Relaxed surfaces of CaGeO3 (I41/a)

Miller indices refer to the conventional cell with roughly a = 12.5 Å, c = 12.4 Å. A slab's termination, or an adsorbate's site, needn't be the most stable one. Unless it was free, the lattice is the bulk crystal's, which may come from another functional.

A (310) slab (48 Ca, 48 Ge and 144 O atoms), relaxed in r2SCAN with the first 112 atoms held:
240
Lattice="12.3632 0 0 -6.1816 19.7945 0 0 0 29.0617" pbc="T T F"
O 6.59 9.628 11.723
Ca 3.091 1.979 11.866
Ge 9.272 1.979 11.866
Ge 0 11.877 11.866
Ca 6.182 11.877 11.866
O 5.773 14.125 12.009
O 8.864 7.774 12.135
O 5.56 18.038 12.077
O -3.713 19.583 12.089
Ge 6.27 0.418 12.191
O 1.724 12.556 12.197
Ca 0.033 0.489 12.317
O -0.696 5.077 12.297
Ge 3.003 5.613 12.284
O -2.663 14.773 12.263
Ca 9.24 5.487 12.355
O 7.549 1.648 12.546
O 0.979 2.605 12.536
O 4.069 11.207 12.492
O 9.969 0.431 12.727
O 0.428 7.521 12.783
Ca -1.57 8.908 12.856
Ge 1.545 8.908 12.856
Ca 4.661 8.908 12.856
Ge 7.727 8.908 12.856
O 0.428 10.294 12.929
O -2.395 17.384 12.984
O 4.069 6.608 13.22
O 0.979 15.21 13.176
O -4.814 16.167 13.166
O 9.701 3.042 13.448
Ge 3.003 12.202 13.428
Ca -3.124 12.328 13.357
O -0.696 12.738 13.414
Ca 0.033 17.326 13.394
O 1.724 5.259 13.514
Ge 6.27 17.397 13.52
O 8.864 10.041 13.576
O 2.469 18.026 13.622
O -0.622 19.571 13.634
O 5.773 3.69 13.702
Ge 0 5.938 13.845
Ca 6.182 5.938 13.845
Ge -3.091 15.836 13.845
Ca 3.091 15.836 13.845
O 6.59 8.187 13.989
O 3.499 1.836 14.115
O 6.803 12.1 14.057
O 3.713 13.645 14.068
O -1.724 6.618 14.177
O 2.663 8.835 14.242
Ge -0.088 14.274 14.171
Ca 6.149 14.345 14.297
O -5.485 18.934 14.277
Ca -3.058 19.343 14.334
Ge 3.179 19.469 14.263
O 8.294 5.269 14.471
O -1.367 15.504 14.525
O 5.203 16.461 14.515
O -3.787 14.288 14.706
O -0.428 1.582 14.762
Ca 1.57 2.969 14.835
Ge 4.636 2.969 14.835
Ca 7.702 2.969 14.835
Ge 10.818 2.969 14.835
O -0.428 4.356 14.908
O 2.395 11.445 14.964
O 4.814 10.228 15.145
O 8.294 0.67 15.199
O -0.979 9.271 15.155
Ca 3.124 6.39 15.336
Ge 9.361 6.264 15.407
O 0.696 6.799 15.393
Ca -0.033 11.388 15.373
O -3.519 16.898 15.428
Ge 6.094 11.459 15.5
O 4.458 19.115 15.494
O 3.499 4.102 15.555
O -2.469 12.088 15.602
O 0.622 13.633 15.613
O 0.409 17.546 15.681
Ge 0 0 15.825
Ca 6.182 0 15.825
Ca -3.091 9.897 15.825
Ge 3.091 9.897 15.825
O 5.773 2.249 15.968
O 5.56 6.161 16.036
O 8.651 7.706 16.048
Ge 0.088 8.336 16.15
O 2.682 15.692 16.094
O 1.724 0.68 16.156
O 9.701 2.896 16.222
Ge -3.179 13.531 16.243
Ca 6.214 8.406 16.276
O 5.485 12.995 16.256
Ca 3.058 13.405 16.313
O 1.367 9.566 16.504
O 7.16 10.523 16.495
O -2.112 19.125 16.451
O 3.787 8.349 16.686
O 6.61 15.439 16.742
Ge -4.636 16.825 16.815
Ca -1.521 16.825 16.815
Ge 1.545 16.825 16.815
Ca 4.611 16.825 16.815
O 9.969 5.507 16.943
O 6.61 18.212 16.887
O 0.979 3.333 17.135
O 7.549 4.29 17.125
O -2.112 14.526 17.178
Ca 9.24 0.451 17.316
Ca 0.033 5.45 17.353
O 2.877 17.031 6.773
O 8.73 0.013 7.803
O 0.409 1.791 7.804
Ca -0.414 3.74 8.085
Ge 2.832 17.949 8.136
O -3.561 19.429 8.215
O 9.961 3.044 8.432
Ca -2.924 17.239 8.607
Ge 1.542 0.897 8.822
Ca 10.758 0.839 8.905
O 6.659 2.141 8.879
O -1.478 10.66 8.925
O 0.194 19.251 8.937
Ca 4.614 0.841 9.014
Ge 7.673 0.777 8.979
O 7.014 7.248 9.131
O 3.765 9.574 9.196
O 4.179 18.349 9.227
O 1.152 8.409 9.308
Ge 9.051 4.19 9.394
O 5.133 4.908 9.377
O 2.729 2.081 9.48
Ca 3.013 4.349 9.51
Ca 6.147 9.243 9.487
O -2.492 15.162 9.477
O 1.715 17.225 9.492
O 8.41 9.888 9.627
Ge -0.194 9.666 9.703
O 5.893 15.486 9.713
O 10.104 5.601 9.771
Ca 9.09 7.759 9.828
Ca 6.138 17.691 9.922
O 0.399 0.198 9.969
O 0.57 4.235 10.03
Ge 2.979 8.212 10.022
Ge 5.925 6.272 10.089
Ge 0.139 17.849 10.101
Ge -2.834 11.106 10.162
O 3.654 13.499 10.156
O -1.709 18.313 10.248
O 8.871 0.844 10.35
O 0.746 10.985 10.395
Ca 2.962 11.402 10.386
O 4.706 7.584 10.485
O -1.161 8.46 10.527
O -4.106 17.168 10.483
Ca 0.035 6.548 10.551
O 2.375 6.447 10.695
O 8.464 12.411 10.757
O -0.388 13.48 10.828
Ca -4.563 14.819 10.817
Ge 4.694 14.776 10.771
Ca 1.673 14.699 10.942
Ge -1.506 14.856 10.858
O -0.258 16.203 10.885
O 11.016 2.33 11.128
O 8.623 3.554 11.055
O 5.17 1.302 11.18
Ca 6.166 3.469 11.28
Ca 3.216 18.204 11.375
Ge -0.093 3.543 11.538
O 6.756 5.703 11.534
O 3.527 15.893 11.512
Ge -3.047 18.11 11.49
O 0.784 18.695 11.536
O 3.608 4.145 11.625
O 2.668 9.077 11.551
O -1.713 11.086 11.619
O 3.487 11.074 17.301
Ge 3.066 0.36 17.439
O 11.626 0.85 17.377
O 7.904 13.233 17.443
Ge 6.238 5.443 17.48
O -0.673 7.663 17.544
O -0.493 11.562 17.611
O 2.718 17.851 17.648
Ge 9.315 3.801 17.709
Ca -0.093 13.787 17.706
O 2.414 6.213 17.757
Ca 3.146 3.934 17.92
Ge 6.173 13.87 17.867
O 0.405 16.019 17.921
O 6.938 0.064 17.953
O 3.771 1.819 17.953
O -2.758 9.829 18.104
O -3.489 16.613 18.09
Ge -0.113 2.415 18.185
O 6.982 6.97 18.176
O 4.372 14.379 18.208
Ca 9.453 7.646 18.328
Ge 3.195 7.685 18.338
O 1.879 13.102 18.258
Ca 6.207 2.343 18.435
O 11.043 3.763 18.413
O 8.639 2.428 18.547
O 5.235 4.466 18.46
O 5.538 9.682 18.723
Ge 4.558 11.16 18.704
Ca 1.393 10.735 18.843
O 5.952 12.257 18.76
O -3.669 19.183 18.834
Ca 7.763 10.882 18.903
Ge -1.596 10.957 18.869
O 5.271 17.361 19.026
O 2.505 8.93 19.233
O -1.269 18.121 19.198
Ge 3.085 13.714 19.349
Ca -3.292 14.349 19.298
Ca -5.835 19.335 19.288
O 4.627 7.175 19.356
Ge 6.128 8.066 19.396
O 6.831 14.818 19.374
O -2.683 12.205 19.463
Ge 0.155 19.265 19.51
O 0.482 1.74 19.615
Ge -3.025 17.557 19.59
O 3.564 12.014 19.926
O -0.504 10.284 20.01
O 7.563 8.657 20.088
Ge 6.241 16.346 20.136
Ca 3.27 17.042 20.146
Ca -0.003 16.305 20.163
O 5.875 0.942 20.266
O 2.365 14.971 20.274
O -2.275 16.096 20.33
O 1.221 18.123 20.321
O -4.7 17.459 20.403
O 5.104 16.226 21.396

A (103) slab (48 Ca, 48 Ge and 144 O atoms), relaxed in r2SCAN with the first 99 atoms held:
240
Lattice="12.5191 0 0 -6.2596 19.77 0 0 0 27.9561" pbc="T T F"
Ge 3.13 4.086 11.636
Ca 9.389 4.086 11.636
Ge 0 13.971 11.636
Ge 6.26 13.971 11.636
O 5.426 1.17 11.706
O 5.426 7.728 11.804
O 3.659 10.058 11.787
O -2.748 11.484 11.847
O 5.932 12.1 11.753
O 8.542 6.198 11.901
O 1.837 13.355 11.884
Ca 3.13 0.623 12.149
Ge 9.389 0.63 12.125
O 7.24 3.435 12.076
Ca 6.303 5.591 12.096
Ge 0.185 5.527 12.203
O 4.422 14.32 12.201
O 0.481 18.07 12.331
O 1.389 4.18 12.399
Ge -4.714 16.796 12.473
O 3.637 5.698 12.617
O -2.283 8.177 12.552
Ge 1.545 16.741 12.64
Ca 4.687 16.996 12.597
Ca -1.573 16.975 12.659
O 0.327 15.407 12.841
O 7.24 9.77 12.852
O 4.171 19.24 12.94
O 1.389 10.561 13.034
O 3.659 3.035 13.104
Ca -0.043 8.549 13.07
O -0.54 12.93 13.108
Ca -3.13 13.48 13.127
Ge 3.13 13.488 13.104
Ge 6.074 8.537 13.194
O -3.512 15.847 13.283
O 2.622 8.153 13.425
O 6.8 13.935 13.439
O 8.348 1.08 13.47
O 6.741 17.681 13.512
Ca 0 0.147 13.593
Ca 6.26 0.147 13.593
Ca -3.13 10.032 13.593
Ge 3.13 10.032 13.593
O -0.481 2.383 13.674
O -0.54 6.129 13.748
O -2.088 18.985 13.716
O 3.637 11.911 13.761
O 9.771 4.217 13.903
Ge 0.185 11.528 13.993
Ge 3.13 6.576 14.082
Ca 9.389 6.584 14.059
O 6.8 7.134 14.079
Ca 6.303 11.516 14.116
O 2.601 17.03 14.082
O 2.088 0.824 14.246
O 4.871 9.504 14.152
O 5.932 4.657 14.345
O -0.981 10.295 14.334
Ca 7.832 3.089 14.527
Ge 4.714 3.324 14.546
Ca 1.573 3.069 14.589
O 8.542 11.888 14.634
O 2.622 14.367 14.569
Ge 10.974 3.269 14.713
O 4.871 15.885 14.787
O 5.778 1.994 14.856
O 1.837 5.745 14.985
Ge 6.074 14.537 14.983
Ca 3.13 19.442 15.037
Ca -0.043 14.474 15.09
O -0.981 16.629 15.11
Ge -3.13 19.434 15.061
O 4.422 6.709 15.302
O 9.007 8.58 15.339
O -2.283 13.867 15.286
O 0.327 7.964 15.433
O 2.601 10.006 15.399
O 0.833 12.336 15.382
O 0.833 18.894 15.48
Ge 0 6.093 15.55
Ge 6.26 6.093 15.55
O 5.426 13.062 15.621
Ca -3.13 15.978 15.55
Ge 3.13 15.978 15.55
O 9.919 2.18 15.701
O -0.327 4.222 15.667
O 5.426 19.619 15.719
O 3.512 3.605 15.762
O 8.097 5.477 15.798
O -3.977 18.089 15.815
Ge -3.13 12.522 16.04
O 7.24 15.326 15.991
Ca 6.303 17.482 16.011
O -1.837 6.441 16.116
Ca 3.13 12.514 16.063
Ge 0.185 17.418 16.117
O 6.741 10.192 16.245
O 1.389 16.071 16.314
O 6.765 4.508 7.387
O 8.994 6.46 7.86
O 2.848 3.873 8.065
Ge 3.245 8.581 8.072
O 0.609 6.163 8.384
Ca 9.48 8.613 8.405
Ge 7.925 5.187 8.476
Ca 4.916 4.935 8.641
O 4.019 16.065 8.665
Ge 2.16 2.264 8.919
Ge 1.62 4.877 8.909
Ca -1.551 5.32 8.864
O 4.216 7.295 8.858
O 1.005 17.692 8.875
O 11.123 0.293 9.029
O 0.567 3.433 9.142
O -5.116 18.332 9.068
O 9.136 4.059 9.22
O -2.501 10.715 9.206
Ca 6.15 16.17 9.161
Ca 9.146 1.734 9.297
O -3.677 16.119 9.367
O 6.784 2.02 9.535
O 2.2 9.022 9.461
Ca 3.23 17.951 9.543
O -2.46 19.368 9.563
O 6.798 5.843 9.702
Ca 6.201 8.019 9.719
Ca 0.201 8.054 9.703
O 5.811 10.222 9.788
Ge 0.183 16.52 9.757
Ge -3.5 18.04 9.751
O -1.91 7.322 9.876
O 3.515 12.087 9.943
O 5.717 14.13 9.957
Ca 3.365 14.393 10.016
Ge 6.066 19.27 9.993
O 0.635 14.896 10.082
Ca -0.094 19.539 10.064
O 2.648 5.316 10.284
O 8.304 8.635 10.289
O -1.321 17.067 10.316
O -0.351 12.532 10.478
Ge -3.257 14.878 10.492
Ge -1.535 11.155 10.605
O 5.266 17.824 10.567
O 2.572 2.537 10.719
Ca 7.857 10.912 10.683
Ca 1.641 11.095 10.725
Ge 4.724 11.171 10.745
O 2.272 19.763 10.709
O 4.869 3.975 10.837
O -0.366 9.873 10.922
Ge 6.104 2.631 11.025
O 8.203 13.616 10.977
Ca 3.173 7.555 11.113
O -1.002 4.796 11.167
Ge 9.397 7.545 11.162
O 0.622 0.416 11.254
Ca -0.08 2.595 11.266
O 2.662 16.493 11.342
O 10.194 2.006 11.361
O -1.83 14.646 11.42
O 6.787 15.803 11.474
O -3.669 17.894 11.531
O 0.83 7.012 11.555
Ge 7.728 8.82 16.442
Ge 1.569 8.899 16.404
Ca -1.5 9.178 16.444
O 3.87 0.312 16.538
Ca 4.686 9.021 16.557
O 3.508 17.658 16.626
O 6.547 7.514 16.72
O 0.975 1.963 16.792
O -2.132 11.325 16.854
Ca 6.121 0.697 16.963
O 5.771 5.029 17.014
Ge 9.404 5.584 17.047
O 3.577 14.849 16.953
Ge -0.234 0.768 17.078
O 7.72 2.632 17.067
Ca 3.161 5.584 17.198
O 0.59 6.075 17.31
O 2.772 8.034 17.302
Ge 9.474 2.224 17.416
O 0.598 9.897 17.446
O 8.349 12.981 17.384
Ca -0.124 12.103 17.534
O -0.63 18.029 17.529
O 8.859 0.38 17.552
Ca 3.156 2.255 17.582
O 9.962 4.015 17.634
O -0.487 14.334 17.59
O 4.103 11.069 17.712
Ca 6.298 12.064 17.654
O -2.793 16.17 17.87
Ge 6.451 3.631 17.981
O 5.717 16.543 18.01
O -5.723 19.221 18.016
O 11.11 1.721 18.08
O 5.276 2.397 18.134
Ca -0.072 3.776 18.123
O 8.449 9.195 18.05
Ge 3.063 18.517 18.15
O 2.009 12.725 18.311
Ca -3.138 18.375 18.256
O 8.864 6.584 18.391
Ge 4.607 15.158 18.431
O 2.16 3.999 18.464
O -1.357 7.941 18.493
Ca -4.708 15.005 18.565
Ca 1.577 15.091 18.567
O 5.773 13.933 18.706
Ge -1.639 15.094 18.672
Ge 2.82 11.315 18.825
Ge -0.093 6.667 18.884
O 5.488 8.756 19.043
O 1.646 17.845 18.995
Ca 6.403 6.417 19.059
Ge 6.054 17.953 19.081
O 4.164 6.169 19.152
Ge 9.465 8.128 19.227
Ge -0.153 17.825 19.25
O 7.148 4.359 19.343
Ca -3.034 11.8 19.278
O 4.409 18.606 19.303
Ge 7.012 9.43 19.493
O -0.797 5.298 19.595
Ca 3.194 8.05 19.621
O 7.212 11.1 19.64
O -0.856 11.571 19.569
O -2.691 14.087 19.595
O 3.459 15.564 19.604
O -0.372 16.088 19.579
O 1.021 7.604 19.804
O -5.032 17.405 19.811
O -1.313 18.895 19.838
Ca -0.028 9.612 19.918
O 2.376 10.247 20.035
O -2.428 9.512 20.154
O 7.878 8.071 20.256

A (100) slab (32 Ca, 32 Ge and 96 O atoms), relaxed in r2SCAN with the first 68 atoms held:
160
Lattice="12.3632 0 0 0 12.5191 0 0 0 28.4469" pbc="T T F"
Ge 3.179 6.074 11.743
Ca 9.305 6.216 11.716
Ge 9.184 12.334 11.743
Ca 3.058 12.476 11.716
O 5.485 0.327 11.9
O 6.878 6.587 11.9
O 11.741 5.778 12.308
O 0.622 12.038 12.308
O 7.16 2.748 12.455
O 5.203 9.007 12.455
O 1.367 3.659 12.748
O 10.996 9.919 12.748
O 9.894 0.981 12.807
O 2.469 7.24 12.807
O 3.787 4.871 12.961
O 8.576 11.13 12.961
Ge 6.094 1.545 13.103
Ge 6.27 7.805 13.103
Ca 12.33 1.573 13.245
Ca 0.033 7.832 13.245
Ge 3.091 3.13 13.288
Ca 9.272 3.13 13.288
Ca 6.214 4.687 13.332
Ca 3.091 9.389 13.288
Ge 9.272 9.389 13.288
Ca 6.149 10.946 13.332
Ge 0.088 4.714 13.474
Ge 12.275 10.974 13.474
O 2.395 1.389 13.616
O 9.969 7.648 13.616
O 4.814 2.601 13.828
O 8.651 5.279 13.77
O 7.549 8.86 13.828
O 3.713 11.538 13.77
O 11.385 3.512 14.122
O 0.979 9.771 14.122
O 6.803 0.481 14.269
O 5.56 6.741 14.269
O 0.696 5.932 14.677
O 11.667 12.192 14.677
Ge 3.003 0.185 14.834
Ge 9.361 6.445 14.834
Ca 9.24 0.043 14.861
Ca 3.124 6.303 14.861
O 2.663 3.637 15.126
O 9.701 9.897 15.126
O 8.864 2.283 15.377
O 3.499 8.542 15.377
O 6.59 4.171 15.571
O 5.773 10.431 15.571
O 0.428 1.837 15.911
O 10.64 5.72 15.889
O 11.935 8.097 15.911
O 1.724 11.979 15.889
O 4.069 0.833 16.036
O 8.294 7.093 16.036
Ge 0 0 16.418
Ca 6.182 0 16.418
Ge 1.545 3.13 16.418
Ca 4.661 3.13 16.418
Ge 7.727 3.13 16.418
Ca 10.793 3.13 16.418
Ge 0 6.26 16.418
Ca 6.182 6.26 16.418
Ca 1.57 9.389 16.418
Ge 4.636 9.389 16.418
Ca 7.702 9.389 16.418
Ge 10.818 9.389 16.418
O 3.517 0.378 6.864
O 8.846 6.638 6.864
Ge 3.359 0.307 8.483
Ge 9.004 6.566 8.483
Ca 3.199 6.113 8.699
Ca 9.164 12.373 8.699
O 3.617 3.817 8.901
O 8.746 10.076 8.901
O 9.787 2.002 9.054
O 2.576 8.261 9.054
O 11.996 4.127 9.264
O 0.368 10.387 9.264
O 7.859 5.661 9.533
O 4.504 11.921 9.533
O 2.153 0.828 9.602
O 5.773 1.835 9.632
O 10.21 7.088 9.602
O 6.59 8.095 9.632
Ge 10.871 3.017 10.025
Ge 1.492 9.276 10.025
Ge 4.654 3.191 10.125
Ge 7.709 9.451 10.125
Ca 7.834 2.998 10.177
Ca 1.569 3.183 10.2
Ca 12.272 6.156 10.174
Ca 4.53 9.257 10.177
Ca 10.794 9.442 10.2
Ca 0.091 12.416 10.174
Ge 6.088 0.047 10.259
Ge 6.275 6.306 10.259
O 2.08 5.489 10.512
O 10.284 11.748 10.512
O 7.896 0.467 10.563
O 5.877 4.437 10.56
O 4.467 6.726 10.563
O 6.486 10.697 10.56
O 12.035 2.003 10.903
O 0.328 8.263 10.903
O 9.712 3.896 11.063
O 2.651 10.156 11.063
O 3.555 2.604 11.428
O 8.808 8.864 11.428
O 4.077 5.409 16.677
O 8.286 11.669 16.677
O 10.631 0.518 16.914
O 0.406 4.4 16.885
O 1.732 6.777 16.914
O 11.957 10.659 16.885
O 6.558 2.08 17.179
O 5.806 8.34 17.179
O 8.91 3.893 17.513
O 3.453 10.152 17.513
O 2.672 2.51 17.563
O 9.691 8.769 17.563
Ge 3.08 6.035 17.972
Ca 9.117 6.236 18.048
Ge 9.284 12.294 17.972
Ca 3.246 12.496 18.048
O 0.718 0.294 18.164
O 11.645 6.554 18.164
O 6.87 5.667 18.454
O 5.493 11.927 18.454
O 8.514 0.967 18.898
O 11.397 2.778 18.898
O 3.849 7.227 18.898
O 0.966 9.037 18.898
O 4.8 3.693 18.959
O 2.43 4.758 18.997
O 7.563 9.953 18.959
O 9.933 11.017 18.997
Ge 3.114 2.997 19.292
Ge 9.249 9.256 19.292
Ge 0.169 1.537 19.474
Ge 12.195 7.796 19.474
Ca 6.148 1.435 19.614
Ca 9.213 2.829 19.602
Ca 0.299 4.728 19.561
Ca 6.216 7.694 19.614
Ca 3.15 9.088 19.602
Ca 12.064 10.987 19.561
O 3.787 1.429 19.687
Ge 6.141 4.668 19.733
O 8.576 7.689 19.687
Ge 6.223 10.927 19.733
O 1.432 2.701 20.015
O 10.932 8.96 20.015
O 7.213 3.404 20.255
O 5.15 9.663 20.255
O 11.988 0.418 20.621
O 0.375 6.677 20.621
O 5.614 5.84 20.875
O 6.749 12.1 20.875

A (112) slab (48 Ca, 48 Ge and 144 O atoms), relaxed in r2SCAN with the first 107 atoms held:
240
Lattice="10.7971 0 0 0 17.7047 0 0 0 30.3936" pbc="T T F"
O 7.25 3.427 11.719
O 1.569 14.458 12.008
Ca 7.901 1.071 12.074
O 1.845 3.486 12.051
Ge 2.689 7.601 12.092
Ge 7.771 9.842 12.097
Ca 2.59 16.573 12.093
O 6.912 14.156 12.306
O 3.748 0.859 12.438
O 0.989 7.673 12.412
O 6.687 16.827 12.464
O 3.028 5.888 12.596
O 6.019 9.852 12.579
O 8.237 11.419 12.638
O 9.624 16.949 12.578
O 0.935 0.94 12.687
O 8.704 8.533 12.747
O 4.43 3.67 12.87
O 3.612 8.86 13.007
O 5.745 7.194 13.098
O 0.306 10.928 13.15
Ge 6.194 3.437 13.198
O 9.215 4.434 13.299
Ca 6.128 12.208 13.312
Ca 0.717 5.558 13.401
O 9.796 14.138 13.367
Ge 0.682 14.53 13.493
O 3.954 12.959 13.677
O 6.542 1.86 13.822
Ca 5.219 0 13.987
Ge 10.617 0 13.987
O 9.399 1.462 13.989
Ca 2.534 2.213 14.007
Ca 7.932 6.639 14.007
Ge 5.219 8.852 13.987
Ca 10.617 8.852 13.987
Ca 2.505 11.065 13.967
Ca 7.904 15.492 13.967
O 1.039 16.242 13.985
O 3.896 15.845 14.152
O 6.484 4.745 14.297
Ge 9.756 3.175 14.481
O 0.642 3.567 14.607
Ca 9.721 12.147 14.573
Ca 4.31 5.497 14.662
O 1.223 13.271 14.675
O 10.132 6.777 14.824
Ge 4.243 14.268 14.776
O 4.693 10.51 14.876
O 6.826 8.845 14.967
O 6.008 14.035 15.104
O 1.734 9.172 15.227
O 2.201 6.286 15.336
O 9.503 16.765 15.287
O 0.814 0.756 15.396
O 4.419 7.853 15.395
O 7.409 11.816 15.378
O 3.751 0.877 15.51
O 6.69 16.845 15.536
O 9.449 10.032 15.562
O 3.526 3.549 15.668
Ca 7.847 1.131 15.881
Ge 2.666 7.863 15.877
Ge 7.749 10.104 15.883
O 8.593 14.219 15.923
Ca 2.536 16.634 15.9
O 8.869 3.247 15.966
O 2.606 11.62 16.334
O 3.187 14.278 16.255
O 7.942 6.502 16.354
Ge 4.289 2.213 16.521
Ca 1.59 4.426 16.521
Ca 6.988 4.426 16.521
Ge 9.688 6.639 16.521
Ge 4.289 11.065 16.521
Ge 1.59 13.279 16.521
Ge 6.988 13.279 16.521
Ge 9.688 15.492 16.521
O 6.035 2.351 16.688
O 0.574 14.937 16.708
O 10.79 12.279 16.788
O 5.108 5.606 17.076
Ca 0.643 9.923 17.142
O 5.384 12.338 17.119
Ge 0.514 0.989 17.165
Ca 6.13 7.721 17.161
Ge 6.228 16.453 17.16
O 10.451 5.304 17.374
O 10.226 7.975 17.532
O 7.287 9.712 17.506
O 4.528 16.525 17.481
O 9.558 1 17.647
O 2.366 8.096 17.646
O 0.979 2.566 17.706
O 6.567 14.741 17.664
O 4.474 9.793 17.755
O 1.446 17.386 17.815
O 7.969 12.522 17.939
O 7.151 0.008 18.075
O 3.845 2.075 18.218
O 9.284 16.047 18.166
Ge 9.734 12.289 18.267
Ca 9.667 3.356 18.381
O 2.538 5.285 18.436
O 1.957 13.286 18.367
Ca 4.256 14.41 18.469
Ge 4.221 5.678 18.561
O 1.813 1.009 7.507
O 8.344 9.968 7.623
O 0.385 0.504 7.823
O 5.957 8.131 7.773
O 0.4 12.672 7.912
O 2.536 10.57 8.051
O 7.562 2.066 8.215
O 6.263 5.247 8.234
Ge 1.961 12.119 8.293
O 5.735 13.517 8.318
Ge 7.047 9.257 8.457
Ca 7.796 14.465 8.545
O 2.141 15.965 8.455
Ca 2.308 3.009 8.564
O 0.385 4.054 8.586
Ca 9.659 2.272 8.781
Ge 7.767 5.815 8.756
O 8.539 7.279 8.78
Ca 7.015 0.192 8.917
Ca 4.671 6.812 8.889
O 5.798 10.55 8.878
Ca 4.201 15.15 8.897
Ca 1.637 8.783 8.987
Ca 9.568 11.107 8.973
Ge 1.713 17.575 9.015
O 0.535 6.957 9.093
O 2.823 13.295 9.209
Ge 6.148 12.194 9.393
Ca 6.329 3.307 9.519
O 7.896 12.557 9.54
O 8.471 4.418 9.614
Ca 0.807 14.445 9.648
O 3.446 0.122 9.739
Ge 0.7 5.366 9.671
O 6.512 15.811 9.723
O 2.497 5.069 9.946
O 1.229 1.64 9.954
O 8.949 0.274 10.064
O 9.423 15.156 10.147
O 3.935 2.951 10.252
O 8.012 9.646 10.334
O 0.194 9.755 10.339
O 5.927 7.868 10.398
O 3.134 7.995 10.435
O 0.807 16.783 10.485
O 5.954 1.197 10.553
Ca 9.704 7.81 10.707
O 0.011 12.417 10.664
Ge 4.25 1.273 10.835
O 5.069 5.307 10.844
Ca 4.541 9.872 10.789
Ge 9.866 16.722 10.814
O 5.342 12.136 10.952
O 10.449 5.402 11.164
O 4.376 15.288 11.234
O 9.819 2.74 11.264
Ge 3.477 4.438 11.421
Ge 0.74 11.032 11.442
Ge 6.117 15.501 11.443
Ge 0.714 2.232 11.502
Ge 8.864 4.415 11.47
Ge 6.127 6.6 11.508
O 2.501 11.091 11.516
Ca 3.419 13.182 11.467
Ca 8.87 13.254 11.48
O 7.836 6.048 11.625
O 7.444 4.055 18.76
O 2.149 10.382 18.888
O 9.997 10.685 18.937
Ca 6.082 2.177 19.039
O 4.563 7.393 19.037
Ca 8.727 8.728 19.03
Ge 3.344 8.823 19.036
Ge 8.802 17.656 18.991
Ca 3.402 0.014 19.136
Ca 0.743 6.576 19.142
Ca 6.04 11.094 19.098
Ca 0.719 15.495 19.15
O 7.202 6.966 19.344
Ge 2.621 11.993 19.457
O 10.145 13.487 19.456
Ca 2.323 3.37 19.706
O 4.261 12.508 19.719
O 4.684 4.467 19.756
Ge 7.446 5.344 19.913
O 2.966 15.661 19.921
O 10.482 17.569 19.852
O 8.268 1.549 19.97
Ca 8.039 14.367 20.14
O 2.177 8.02 20.23
O 10.699 2.758 20.364
O 9.176 5.402 20.41
O 4.342 9.673 20.409
O 8.081 16.68 20.377
O 5.331 0.531 20.572
O 7.42 9.821 20.574
Ge 0.414 1.126 20.817
O 2.13 1.248 20.771
O 0.997 4.918 20.823
O 10.182 7.911 20.759
Ca 0.571 9.81 20.888
O 7.056 12.44 20.9
O 2.099 11.587 21.144
Ca 6.035 7.969 21.179
Ge 6.526 17.112 21.198
Ge 8.164 11.195 21.289
O 6.58 5.083 21.439
O 6.013 15.49 21.436
Ge 10.282 4.337 21.515
Ge 4.81 4.886 21.531
O 0.797 15.548 21.536
Ge 8.596 1.656 21.734
Ge 2.582 15.596 21.705
O 4.246 6.533 21.824
Ge 3.52 10.476 21.843
Ca 0.186 13.304 21.813
Ge 9.297 6.892 21.871
O 9.729 11.187 21.914
Ge 2.39 7.333 22.031
Ca 5.03 13.409 22.007
O 9.111 14.301 22.046
O 8.897 3.302 22.23
O 4.126 3.466 22.167
O 10.169 0.891 22.262
Ca 3.869 1.224 22.325
O 2.951 14.017 22.287
Ca 9.652 16.282 22.322
O 7.398 0.522 22.443
O 7.846 7.54 22.391
O 2.515 9.226 22.536
O 3.182 16.945 22.586
O 4.707 11.31 22.683
O 10.088 5.631 22.797
